Relaxed structures from a DFT study of these cases:
- a 2-atom Ru cluster on β-Si3N4(10-10) with 4.5 NH2 and 4.5 NH per nm²
- a single Ru adatom on β-Si3N4(10-10) with 4.5 NH2 and 4.5 NH per nm²
- a 3-atom Ru cluster on β-Si3N4(10-10) with 4.5 NH2 and 4.5 NH per nm²
- a 4-atom Ru cluster on β-Si3N4(10-10) with 4.5 NH2 and 4.5 NH per nm²
- a 5-atom Ru cluster on β-Si3N4(10-10) with 4.5 NH2 and 4.5 NH per nm²
- a 6-atom Ru cluster on β-Si3N4(10-10) with 4.5 NH2 and 4.5 NH per nm²

They can include metastable forms and reference structures, such as a clean host or a free molecule. Learned potentials proposed many of the starting structures, and made any amorphous part.

A slab (H30N54Ru3Si36, net moment 6 μB), relaxed in r2SCAN+rVV10 with the first 48 atoms held:
123
Lattice="11.5584 0 0 -1.5723 11.451 0 0 0 27.6" pbc="T T F"
H 10.956 0.417 2
H 8.768 2.326 2
H 6.58 4.234 2
H 4.391 6.142 2
H 2.203 8.051 2
H 0.014 9.96 2
H 4.838 0.961 3.159
H 2.649 2.87 3.159
H 0.461 4.778 3.159
H 9.831 6.686 3.159
H 7.642 8.595 3.159
H 5.454 10.504 3.159
Si 10.872 0.317 3.477
Si 8.683 2.225 3.477
Si 6.495 4.134 3.477
Si 4.306 6.042 3.477
Si 2.118 7.951 3.477
Si -0.071 9.859 3.477
N 5.232 0.477 3.956
N 9.247 0.663 3.975
N 3.044 2.386 3.956
N 7.058 2.571 3.975
N 0.855 4.294 3.956
N 4.87 4.48 3.975
N 10.225 6.203 3.956
N 2.681 6.388 3.975
N 8.037 8.111 3.956
N 0.493 8.297 3.975
N 5.848 10.02 3.956
N 9.863 10.205 3.975
N 0.355 1.511 4.179
N 9.725 3.42 4.179
N 7.536 5.328 4.179
N 5.348 7.237 4.179
N 3.159 9.145 4.179
N 0.971 11.054 4.179
Si 1.998 1.186 4.629
Si -0.19 3.095 4.629
Si 9.18 5.004 4.629
Si 6.991 6.912 4.629
Si 4.803 8.82 4.629
Si 2.614 10.729 4.629
Si 6.138 1.516 4.997
Si 3.95 3.425 4.997
Si 1.761 5.333 4.997
Si -0.427 7.242 4.997
Si 8.943 9.15 4.997
Si 6.754 11.059 4.997
N 7.261 0.597 5.945
N 2.879 4.405 5.949
N 0.681 6.323 5.944
N 10.057 8.228 5.945
N 7.878 10.142 5.938
N 5.071 2.501 5.951
N 2.089 1.288 6.362
N -0.107 3.178 6.357
N 9.277 5.093 6.357
N 7.123 7.039 6.354
N 4.909 8.941 6.357
N 2.706 10.83 6.366
Si 3.217 0.373 7.309
Si 1.033 2.289 7.313
Si 10.408 4.191 7.314
Si 8.222 6.095 7.304
Si 6.038 8.009 7.301
Si 3.826 9.892 7.318
Si 7.376 0.719 7.668
Si 5.188 2.626 7.678
Si 2.998 4.578 7.682
Si 0.837 6.46 7.675
Si 10.175 8.357 7.664
Si 7.982 10.261 7.661
N 9.016 0.386 8.144
N 2.485 6.176 8.088
N 9.621 9.937 8.122
N 6.831 2.29 8.153
N 4.638 4.191 8.173
N 0.241 8.037 8.166
N 4.154 1.407 8.319
N 1.972 3.337 8.292
N -0.222 5.253 8.273
N 5.129 6.948 8.295
N 9.123 7.168 8.279
N 6.913 9.093 8.322
N 4.756 10.962 8.318
N 0.13 1.262 8.403
N 9.504 3.167 8.399
N 7.314 5.069 8.374
N 2.911 8.866 8.373
N 0.73 10.803 8.385
Si 10.038 1.589 8.847
Si 5.668 5.418 8.786
Si 1.308 9.221 8.804
Si -0.91 11.124 8.818
Si 7.855 3.499 8.851
Si 3.555 7.325 9.004
H 6.26 9.546 8.957
H 3.646 1.719 9.137
H 4.192 11.33 9.076
H 1.639 3.491 9.242
H -0.175 5.098 9.277
H 9.139 6.989 9.271
N -1.054 10.827 10.534
N 9.76 1.461 10.551
N 7.577 3.434 10.562
N 5.495 5.4 10.569
N 4.37 8.137 10.588
H 5.383 8.18 10.598
N 1.22 9.088 10.582
H 9.646 10.38 10.821
H 7.881 2.542 10.94
H 5.695 4.46 10.916
H 0.354 9.566 10.876
H 9.725 0.538 10.951
H 6.205 5.988 11.004
H 4 8.964 11.036
H 1.976 9.594 11.035
H 8.088 4.147 11.074
Ru 3.548 6.25 11.11
H 0.723 0.142 11.162
H 10.289 2.077 11.157
Ru 1.254 6.973 11.19
Ru 1.715 4.754 11.554

A slab (H30N54Ru3Si36, net moment 6 μB), relaxed in r2SCAN+rVV10 with the first 48 atoms held:
123
Lattice="11.5584 0 0 -1.5723 11.451 0 0 0 27.6" pbc="T T F"
H 10.956 0.417 2
H 8.768 2.326 2
H 6.58 4.234 2
H 4.391 6.142 2
H 2.203 8.051 2
H 0.014 9.96 2
H 4.838 0.961 3.159
H 2.649 2.87 3.159
H 0.461 4.778 3.159
H 9.831 6.686 3.159
H 7.642 8.595 3.159
H 5.454 10.504 3.159
Si 10.872 0.317 3.477
Si 8.683 2.225 3.477
Si 6.495 4.134 3.477
Si 4.306 6.042 3.477
Si 2.118 7.951 3.477
Si -0.071 9.859 3.477
N 5.232 0.477 3.956
N 9.247 0.663 3.975
N 3.044 2.386 3.956
N 7.058 2.571 3.975
N 0.855 4.294 3.956
N 4.87 4.48 3.975
N 10.225 6.203 3.956
N 2.681 6.388 3.975
N 8.037 8.111 3.956
N 0.493 8.297 3.975
N 5.848 10.02 3.956
N 9.863 10.205 3.975
N 0.355 1.511 4.179
N 9.725 3.42 4.179
N 7.536 5.328 4.179
N 5.348 7.237 4.179
N 3.159 9.145 4.179
N 0.971 11.054 4.179
Si 1.998 1.186 4.629
Si -0.19 3.095 4.629
Si 9.18 5.004 4.629
Si 6.991 6.912 4.629
Si 4.803 8.82 4.629
Si 2.614 10.729 4.629
Si 6.138 1.516 4.997
Si 3.95 3.425 4.997
Si 1.761 5.333 4.997
Si -0.427 7.242 4.997
Si 8.943 9.15 4.997
Si 6.754 11.059 4.997
N 7.251 0.601 5.948
N 5.062 2.503 5.94
N 2.872 4.406 5.932
N 0.692 6.322 5.94
N 10.05 8.228 5.945
N 7.867 10.143 5.949
N 2.129 1.286 6.369
N -0.05 3.208 6.362
N 9.276 5.082 6.351
N 7.112 6.999 6.355
N 4.915 8.902 6.365
N 2.734 10.813 6.364
Si 3.237 0.347 7.317
Si 1.044 2.272 7.317
Si 10.406 4.17 7.3
Si 8.229 6.081 7.313
Si 6.053 7.99 7.309
Si 3.861 9.906 7.318
Si 3.016 4.563 7.644
Si 7.386 0.742 7.675
Si 5.201 2.637 7.657
Si 0.821 6.466 7.67
Si 10.177 8.367 7.669
Si 7.996 10.283 7.678
N 4.639 4.211 8.105
N 2.499 6.154 8.05
N 0.266 8.05 8.104
N 9.014 0.406 8.154
N 6.821 2.316 8.154
N 9.632 9.946 8.156
N 4.134 1.443 8.312
N -0.212 5.232 8.267
N 9.151 7.146 8.292
N 6.945 9.073 8.298
N 4.754 10.991 8.305
N 0.154 1.23 8.361
N 9.512 3.136 8.35
N 2 3.326 8.358
N 7.332 5.058 8.392
N 5.167 6.949 8.38
N 2.967 8.886 8.418
N 0.782 10.773 8.403
H 2.647 2.693 8.844
Si 5.696 5.363 8.833
Si 3.528 7.303 8.815
Si 10.087 1.575 8.87
Si 7.901 3.48 8.868
Si 1.317 9.186 8.854
Si -0.859 11.114 8.868
H 4.509 0.992 9.137
H -0.602 5.438 9.204
H 7.2 8.705 9.204
H 5.078 10.576 9.169
H 9.262 6.906 9.272
Ru 0.979 4.245 10.271
N 5.471 5.084 10.515
N 10.064 1.312 10.566
N 7.899 3.229 10.565
N 3.417 7.199 10.568
N 1.153 8.879 10.582
N -0.892 10.877 10.575
H 4.755 4.461 10.861
H 4.034 6.47 10.922
H 0.231 9.202 10.888
H 9.139 1.465 10.955
H 10.697 1.957 11.049
H 7.029 3.415 11.041
Ru 1.306 6.624 11
H 3.689 8.07 11.017
H 9.754 11.12 10.956
H 8.667 3.687 11.053
H -0.215 11.45 11.069
H 6.081 5.433 11.237
H 1.823 9.384 11.158
Ru -0.348 5.309 11.823

A slab (H30N54Ru3Si36, net moment 6 μB), relaxed in r2SCAN+rVV10 with the first 48 atoms held:
123
Lattice="11.5584 0 0 -1.5723 11.451 0 0 0 27.6" pbc="T T F"
H 10.956 0.417 2
H 8.768 2.326 2
H 6.58 4.234 2
H 4.391 6.142 2
H 2.203 8.051 2
H 0.014 9.96 2
H 4.838 0.961 3.159
H 2.649 2.87 3.159
H 0.461 4.778 3.159
H 9.831 6.686 3.159
H 7.642 8.595 3.159
H 5.454 10.504 3.159
Si 10.872 0.317 3.477
Si 8.683 2.225 3.477
Si 6.495 4.134 3.477
Si 4.306 6.042 3.477
Si 2.118 7.951 3.477
Si -0.071 9.859 3.477
N 5.232 0.477 3.956
N 9.247 0.663 3.975
N 3.044 2.386 3.956
N 7.058 2.571 3.975
N 0.855 4.294 3.956
N 4.87 4.48 3.975
N 10.225 6.203 3.956
N 2.681 6.388 3.975
N 8.037 8.111 3.956
N 0.493 8.297 3.975
N 5.848 10.02 3.956
N 9.863 10.205 3.975
N 0.355 1.511 4.179
N 9.725 3.42 4.179
N 7.536 5.328 4.179
N 5.348 7.237 4.179
N 3.159 9.145 4.179
N 0.971 11.054 4.179
Si 1.998 1.186 4.629
Si -0.19 3.095 4.629
Si 9.18 5.004 4.629
Si 6.991 6.912 4.629
Si 4.803 8.82 4.629
Si 2.614 10.729 4.629
Si 6.138 1.516 4.997
Si 3.95 3.425 4.997
Si 1.761 5.333 4.997
Si -0.427 7.242 4.997
Si 8.943 9.15 4.997
Si 6.754 11.059 4.997
N 7.249 0.597 5.947
N 0.686 6.316 5.945
N 10.061 8.239 5.947
N 7.879 10.143 5.948
N 5.069 2.519 5.961
N 2.886 4.421 5.96
N 9.295 5.085 6.346
N 7.095 6.997 6.343
N 4.901 8.915 6.347
N 2.11 1.273 6.361
N -0.072 3.188 6.358
N 2.726 10.822 6.359
Si 3.24 0.366 7.313
Si 1.051 2.277 7.313
Si 10.419 4.179 7.309
Si 8.228 6.08 7.283
Si 6.029 7.996 7.282
Si 3.847 9.906 7.31
Si 7.372 0.722 7.673
Si 5.196 2.65 7.698
Si 3.015 4.555 7.696
Si 0.811 6.448 7.67
Si 10.175 8.333 7.675
Si 7.969 10.256 7.676
N 9.013 0.388 8.132
N 0.258 8.029 8.125
N 6.835 2.295 8.167
N 4.654 4.229 8.229
N 2.445 6.132 8.16
N 9.606 9.905 8.227
N 4.149 1.431 8.299
N 1.976 3.333 8.287
N 7.33 5.042 8.325
N -0.226 5.243 8.279
N 5.118 6.972 8.326
N 9.139 7.129 8.261
N 6.915 9.065 8.267
N 4.752 10.973 8.303
N 0.135 1.239 8.382
N 9.523 3.15 8.388
N 2.946 8.885 8.389
N 0.76 10.773 8.384
Si 10.043 1.57 8.844
Si 7.879 3.494 8.843
Si 5.738 5.453 8.846
Si 3.508 7.306 8.843
Si 1.309 9.185 8.843
Si -0.861 11.134 8.836
H 4.394 1.064 9.208
H 5.04 10.575 9.187
H 2.085 3.07 9.256
H -0.392 5.217 9.274
H 8.977 7.105 9.279
H 7.004 8.829 9.269
N 9.792 1.361 10.531
N 1.143 8.897 10.529
N 7.661 3.449 10.56
N 5.913 5.642 10.586
N 3.5 7.073 10.558
N -1.026 10.938 10.584
Ru 9.017 9.206 10.658
H 9.565 0.445 10.907
H 0.261 8.561 10.907
H 7.859 2.536 10.951
H 6.282 4.78 10.995
H 5.011 5.88 11.004
H 2.572 7.15 10.955
H 0.133 0.283 11.052
H 8.23 4.13 11.058
H 4.109 7.717 11.058
H -0.176 10.652 11.052
H 10.16 1.988 11.23
Ru 7.384 7.334 11.214
H 1.724 9.335 11.227
Ru 8.438 8.58 12.79

A slab (H30N54Ru3Si36, net moment 4 μB), relaxed in r2SCAN+rVV10 with the first 48 atoms held:
123
Lattice="11.5584 0 0 -1.5723 11.451 0 0 0 27.6" pbc="T T F"
H 10.956 0.417 2
H 8.768 2.326 2
H 6.58 4.234 2
H 4.391 6.142 2
H 2.203 8.051 2
H 0.014 9.96 2
H 4.838 0.961 3.159
H 2.649 2.87 3.159
H 0.461 4.778 3.159
H 9.831 6.686 3.159
H 7.642 8.595 3.159
H 5.454 10.504 3.159
Si 10.872 0.317 3.477
Si 8.683 2.225 3.477
Si 6.495 4.134 3.477
Si 4.306 6.042 3.477
Si 2.118 7.951 3.477
Si -0.071 9.859 3.477
N 5.232 0.477 3.956
N 9.247 0.663 3.975
N 3.044 2.386 3.956
N 7.058 2.571 3.975
N 0.855 4.294 3.956
N 4.87 4.48 3.975
N 10.225 6.203 3.956
N 2.681 6.388 3.975
N 8.037 8.111 3.956
N 0.493 8.297 3.975
N 5.848 10.02 3.956
N 9.863 10.205 3.975
N 0.355 1.511 4.179
N 9.725 3.42 4.179
N 7.536 5.328 4.179
N 5.348 7.237 4.179
N 3.159 9.145 4.179
N 0.971 11.054 4.179
Si 1.998 1.186 4.629
Si -0.19 3.095 4.629
Si 9.18 5.004 4.629
Si 6.991 6.912 4.629
Si 4.803 8.82 4.629
Si 2.614 10.729 4.629
Si 6.138 1.516 4.997
Si 3.95 3.425 4.997
Si 1.761 5.333 4.997
Si -0.427 7.242 4.997
Si 8.943 9.15 4.997
Si 6.754 11.059 4.997
N 7.256 0.608 5.947
N 5.067 2.509 5.939
N 2.875 4.407 5.938
N 0.689 6.316 5.944
N 10.054 8.231 5.942
N 7.867 10.145 5.945
N 2.127 1.299 6.359
N -0.082 3.18 6.361
N 9.287 5.087 6.359
N 7.101 6.994 6.362
N 4.932 8.911 6.362
N 2.742 10.826 6.36
Si 3.256 0.388 7.307
Si 1.061 2.288 7.316
Si 10.433 4.198 7.317
Si 8.246 6.099 7.317
Si 6.057 8.002 7.32
Si 3.877 9.922 7.309
Si 7.393 0.754 7.67
Si 5.207 2.652 7.656
Si 3.014 4.56 7.652
Si 0.83 6.473 7.672
Si 10.203 8.376 7.668
Si 8.002 10.29 7.666
N 9.031 0.424 8.144
N 6.842 2.336 8.142
N 4.658 4.233 8.106
N 2.49 6.143 8.106
N 0.308 8.08 8.073
N 9.645 9.968 8.114
N 4.185 1.438 8.29
N 1.98 3.359 8.277
N -0.212 5.272 8.281
N 9.151 7.18 8.282
N 6.957 9.086 8.307
N 4.784 10.992 8.306
N 0.178 1.258 8.415
N 9.541 3.172 8.406
N 7.347 5.08 8.41
N 5.165 6.983 8.424
N 2.988 8.894 8.389
N 0.783 10.815 8.377
Si 5.7 5.391 8.834
Si 3.509 7.317 8.833
Si 1.341 9.235 8.828
Si -0.851 11.116 8.824
Si 10.094 1.589 8.86
Si 7.906 3.498 8.857
H 5.147 10.54 9.135
H 4.487 1.026 9.162
H 7.266 8.688 9.185
H 1.832 3.329 9.275
H -0.299 5.236 9.292
H 9.252 6.991 9.278
N 5.422 5.159 10.533
N 1.241 9.133 10.535
N 10.053 1.313 10.573
N 7.849 3.211 10.565
N 3.284 7.134 10.588
N -1.006 10.82 10.578
H 5.029 4.279 10.831
H 3.824 6.318 10.887
H 9.636 11.188 10.867
H 9.126 1.481 10.952
H 6.939 3.252 10.997
H 10.69 1.919 11.082
H 8.492 3.774 11.11
H 3.673 7.927 11.092
H 1.784 9.798 11.082
H -0.318 11.35 11.107
H 6.087 5.508 11.208
Ru 1.119 7.151 11.233
Ru -0.651 8.702 11.204
H 0.843 5.574 11.765
Ru 10.439 6.637 11.888

A slab (H30N54Ru3Si36, net moment 6 μB), relaxed in PBEsol with the first 48 atoms held:
123
Lattice="11.5584 0 0 -1.5723 11.451 0 0 0 27.6" pbc="T T F"
H 10.956 0.417 2
H 8.768 2.326 2
H 6.58 4.234 2
H 4.391 6.142 2
H 2.203 8.051 2
H 0.014 9.96 2
H 4.838 0.961 3.159
H 2.649 2.87 3.159
H 0.461 4.778 3.159
H 9.831 6.686 3.159
H 7.642 8.595 3.159
H 5.454 10.504 3.159
Si 10.872 0.317 3.477
Si 8.683 2.225 3.477
Si 6.495 4.134 3.477
Si 4.306 6.042 3.477
Si 2.118 7.951 3.477
Si -0.071 9.859 3.477
N 5.232 0.477 3.956
N 9.247 0.663 3.975
N 3.044 2.386 3.956
N 7.058 2.571 3.975
N 0.855 4.294 3.956
N 4.87 4.48 3.975
N 10.225 6.203 3.956
N 2.681 6.388 3.975
N 8.037 8.111 3.956
N 0.493 8.297 3.975
N 5.848 10.02 3.956
N 9.863 10.205 3.975
N 0.355 1.511 4.179
N 9.725 3.42 4.179
N 7.536 5.328 4.179
N 5.348 7.237 4.179
N 3.159 9.145 4.179
N 0.971 11.054 4.179
Si 1.998 1.186 4.629
Si -0.19 3.095 4.629
Si 9.18 5.004 4.629
Si 6.991 6.912 4.629
Si 4.803 8.82 4.629
Si 2.614 10.729 4.629
Si 6.138 1.516 4.997
Si 3.95 3.425 4.997
Si 1.761 5.333 4.997
Si -0.427 7.242 4.997
Si 8.943 9.15 4.997
Si 6.754 11.059 4.997
N 5.067 2.511 5.947
N 2.878 4.419 5.949
N 7.261 0.612 5.953
N 0.69 6.318 5.953
N 10.051 8.23 5.953
N 7.87 10.15 5.954
N 2.122 1.262 6.369
N -0.062 3.19 6.366
N 9.287 5.079 6.363
N 7.115 6.994 6.365
N 4.946 8.918 6.362
N 2.747 10.83 6.363
Si 3.226 0.329 7.336
Si 1.058 2.269 7.318
Si 10.435 4.192 7.322
Si 8.245 6.087 7.328
Si 6.053 7.989 7.318
Si 3.86 9.903 7.312
Si 7.373 0.732 7.683
Si 5.177 2.616 7.673
Si 2.99 4.532 7.68
Si 0.825 6.488 7.689
Si 10.213 8.364 7.689
Si 7.983 10.274 7.683
N 0.311 8.087 8.092
N 9.007 0.403 8.178
N 6.814 2.305 8.169
N 4.629 4.189 8.152
N 2.466 6.109 8.173
N 9.609 9.936 8.173
N 4.166 1.387 8.349
N 1.992 3.298 8.331
N -0.206 5.257 8.29
N 9.13 7.174 8.32
N 2.972 8.857 8.345
N 0.152 1.228 8.379
N 9.528 3.161 8.404
N 7.334 5.059 8.418
N 5.157 6.947 8.393
N 6.929 9.071 8.354
N 0.752 10.748 8.402
N 4.779 10.956 8.353
Si 5.681 5.367 8.847
Si 3.505 7.314 8.816
Si -0.859 11.1 8.826
Si 10.087 1.578 8.861
Si 7.888 3.474 8.865
H 4.696 0.816 9.022
H 5.358 10.359 8.965
H 2.467 2.765 9.065
H 7.428 8.536 9.075
Si 1.368 9.196 9.056
H -0.217 5.134 9.31
H 9.394 6.868 9.27
N 10.066 1.351 10.596
N 7.823 3.179 10.581
N 5.381 5.177 10.559
N 3.411 7.286 10.61
H 3.16 10.081 10.588
N -1.006 10.953 10.602
N 2.147 9.939 10.656
H 5.043 4.259 10.843
H 9.122 1.57 10.949
H 3.735 6.355 10.934
H 9.632 11.402 10.865
H 6.888 3.087 10.977
H 4.111 7.936 10.995
H 1.283 0.05 11.091
H 10.694 2.025 11.051
Ru 1.458 8.015 11.13
Ru -0.81 8.849 11.067
H 8.364 3.83 11.156
H 6.071 5.521 11.226
H 1.721 10.706 11.174
Ru -0.473 6.644 11.499

A slab (H30N54Ru3Si36, net moment 6 μB), relaxed in rev-vdW-DF2 with the first 48 atoms held:
123
Lattice="11.5584 0 0 -1.5723 11.451 0 0 0 27.6" pbc="T T F"
H 10.956 0.417 2
H 8.768 2.326 2
H 6.58 4.234 2
H 4.391 6.142 2
H 2.203 8.051 2
H 0.014 9.96 2
H 4.838 0.961 3.159
H 2.649 2.87 3.159
H 0.461 4.778 3.159
H 9.831 6.686 3.159
H 7.642 8.595 3.159
H 5.454 10.504 3.159
Si 10.872 0.317 3.477
Si 8.683 2.225 3.477
Si 6.495 4.134 3.477
Si 4.306 6.042 3.477
Si 2.118 7.951 3.477
Si -0.071 9.859 3.477
N 5.232 0.477 3.956
N 9.247 0.663 3.975
N 3.044 2.386 3.956
N 7.058 2.571 3.975
N 0.855 4.294 3.956
N 4.87 4.48 3.975
N 10.225 6.203 3.956
N 2.681 6.388 3.975
N 8.037 8.111 3.956
N 0.493 8.297 3.975
N 5.848 10.02 3.956
N 9.863 10.205 3.975
N 0.355 1.511 4.179
N 9.725 3.42 4.179
N 7.536 5.328 4.179
N 5.348 7.237 4.179
N 3.159 9.145 4.179
N 0.971 11.054 4.179
Si 1.998 1.186 4.629
Si -0.19 3.095 4.629
Si 9.18 5.004 4.629
Si 6.991 6.912 4.629
Si 4.803 8.82 4.629
Si 2.614 10.729 4.629
Si 6.138 1.516 4.997
Si 3.95 3.425 4.997
Si 1.761 5.333 4.997
Si -0.427 7.242 4.997
Si 8.943 9.15 4.997
Si 6.754 11.059 4.997
N 7.259 0.61 5.956
N 5.063 2.508 5.952
N 2.873 4.414 5.956
N 0.69 6.319 5.957
N 10.052 8.231 5.955
N 7.868 10.147 5.959
N 2.117 1.263 6.372
N -0.072 3.18 6.37
N 9.286 5.077 6.367
N 7.111 6.992 6.37
N 4.946 8.915 6.365
N 2.746 10.828 6.366
Si 3.23 0.336 7.341
Si 1.056 2.267 7.327
Si 10.434 4.191 7.331
Si 8.246 6.09 7.336
Si 6.056 7.992 7.328
Si 3.868 9.909 7.316
Si 7.383 0.742 7.689
Si 5.184 2.626 7.681
Si 2.999 4.543 7.687
Si 0.826 6.497 7.697
Si 10.22 8.372 7.693
Si 7.992 10.28 7.69
N 0.316 8.097 8.112
N 9.019 0.414 8.182
N 6.825 2.318 8.171
N 4.639 4.203 8.158
N 2.47 6.118 8.187
N 9.621 9.947 8.175
N 4.164 1.401 8.347
N 1.976 3.322 8.324
N -0.211 5.268 8.297
N 9.141 7.178 8.32
N 4.781 10.97 8.35
N 0.165 1.242 8.423
N 9.537 3.17 8.437
N 7.343 5.071 8.445
N 5.167 6.962 8.429
N 2.989 8.862 8.36
N 6.938 9.076 8.355
N 0.756 10.756 8.412
Si 3.514 7.318 8.837
Si -0.853 11.104 8.845
Si 10.09 1.584 8.89
Si 7.893 3.483 8.889
Si 5.688 5.375 8.874
H 5.295 10.414 9.041
H 4.618 0.877 9.1
H 7.369 8.584 9.141
Si 1.397 9.219 9.056
H 2.275 2.911 9.207
H -0.195 5.11 9.309
H 9.37 6.875 9.275
N 10.057 1.33 10.624
N 7.807 3.179 10.604
N 5.379 5.178 10.581
N 3.348 7.299 10.631
N -0.982 10.906 10.626
N 2.165 10.026 10.667
H 3.185 10.121 10.659
H 5.035 4.268 10.88
H 9.666 11.343 10.904
H 9.112 1.496 10.988
H 6.872 3.082 10.993
H 3.541 6.352 10.984
H 10.666 1.996 11.113
H 4.078 7.884 11.06
H 1.754 10.843 11.118
H -0.266 11.443 11.128
H 8.347 3.813 11.197
Ru 1.381 8.109 11.168
H 6.042 5.55 11.26
Ru -0.929 8.8 11.276
Ru -0.413 6.568 11.603

A slab (H30N54Ru3Si36, net moment 6 μB), relaxed in PBEsol with the first 48 atoms held:
123
Lattice="11.5584 0 0 -1.5723 11.451 0 0 0 27.6" pbc="T T F"
H 10.956 0.417 2
H 8.768 2.326 2
H 6.58 4.234 2
H 4.391 6.142 2
H 2.203 8.051 2
H 0.014 9.96 2
H 4.838 0.961 3.159
H 2.649 2.87 3.159
H 0.461 4.778 3.159
H 9.831 6.686 3.159
H 7.642 8.595 3.159
H 5.454 10.504 3.159
Si 10.872 0.317 3.477
Si 8.683 2.225 3.477
Si 6.495 4.134 3.477
Si 4.306 6.042 3.477
Si 2.118 7.951 3.477
Si -0.071 9.859 3.477
N 5.232 0.477 3.956
N 9.247 0.663 3.975
N 3.044 2.386 3.956
N 7.058 2.571 3.975
N 0.855 4.294 3.956
N 4.87 4.48 3.975
N 10.225 6.203 3.956
N 2.681 6.388 3.975
N 8.037 8.111 3.956
N 0.493 8.297 3.975
N 5.848 10.02 3.956
N 9.863 10.205 3.975
N 0.355 1.511 4.179
N 9.725 3.42 4.179
N 7.536 5.328 4.179
N 5.348 7.237 4.179
N 3.159 9.145 4.179
N 0.971 11.054 4.179
Si 1.998 1.186 4.629
Si -0.19 3.095 4.629
Si 9.18 5.004 4.629
Si 6.991 6.912 4.629
Si 4.803 8.82 4.629
Si 2.614 10.729 4.629
Si 6.138 1.516 4.997
Si 3.95 3.425 4.997
Si 1.761 5.333 4.997
Si -0.427 7.242 4.997
Si 8.943 9.15 4.997
Si 6.754 11.059 4.997
N 5.066 2.506 5.946
N 2.875 4.406 5.934
N 7.257 0.608 5.956
N 0.689 6.321 5.95
N 10.048 8.229 5.951
N 7.871 10.148 5.957
N 2.136 1.291 6.374
N -0.046 3.211 6.367
N 9.279 5.087 6.357
N 7.113 7.001 6.363
N 4.919 8.905 6.372
N 2.741 10.818 6.371
Si 3.245 0.355 7.328
Si 1.054 2.281 7.327
Si 10.412 4.176 7.308
Si 8.236 6.089 7.328
Si 6.059 7.997 7.324
Si 3.87 9.915 7.333
Si 7.395 0.751 7.689
Si 5.21 2.646 7.667
Si 3.028 4.569 7.65
Si 0.834 6.476 7.69
Si 10.182 8.375 7.677
Si 8.003 10.292 7.691
N 2.524 6.17 8.028
N 4.653 4.221 8.117
N 0.274 8.067 8.101
N 9.023 0.415 8.181
N 6.828 2.324 8.175
N 9.639 9.953 8.174
N 4.138 1.454 8.338
N -0.198 5.227 8.297
N 9.155 7.154 8.318
N 6.945 9.085 8.327
N 4.76 11.001 8.337
N 0.164 1.238 8.376
N 9.517 3.144 8.367
N 2.025 3.323 8.377
N 7.341 5.071 8.423
N 5.177 6.966 8.419
N 0.795 10.783 8.428
N 2.981 8.901 8.452
H 2.707 2.663 8.818
Si 3.525 7.31 8.85
Si 10.101 1.589 8.898
Si 7.908 3.489 8.895
Si 5.701 5.375 8.864
Si 1.325 9.189 8.88
Si -0.849 11.122 8.89
H 4.574 0.956 9.121
H 5.169 10.52 9.142
H -0.611 5.462 9.246
H 7.268 8.662 9.198
H 9.309 6.884 9.297
Ru 1.006 4.306 10.166
N 10.096 1.353 10.608
N 7.916 3.24 10.603
N 5.446 5.092 10.553
N 3.403 7.19 10.611
N 1.13 8.898 10.619
N -0.89 10.895 10.608
H 4.744 4.423 10.87
H 4.017 6.424 10.94
Ru 1.296 6.709 10.903
H 0.209 9.296 10.907
H 9.163 1.561 10.989
H 10.746 2.033 11.046
H 9.741 11.187 10.965
H 1.361 0.05 11.082
H 7.028 3.446 11.064
H 8.678 3.757 11.07
H 3.717 8.058 11.066
H 1.832 9.383 11.191
H 6.054 5.435 11.293
Ru -0.346 5.369 11.697
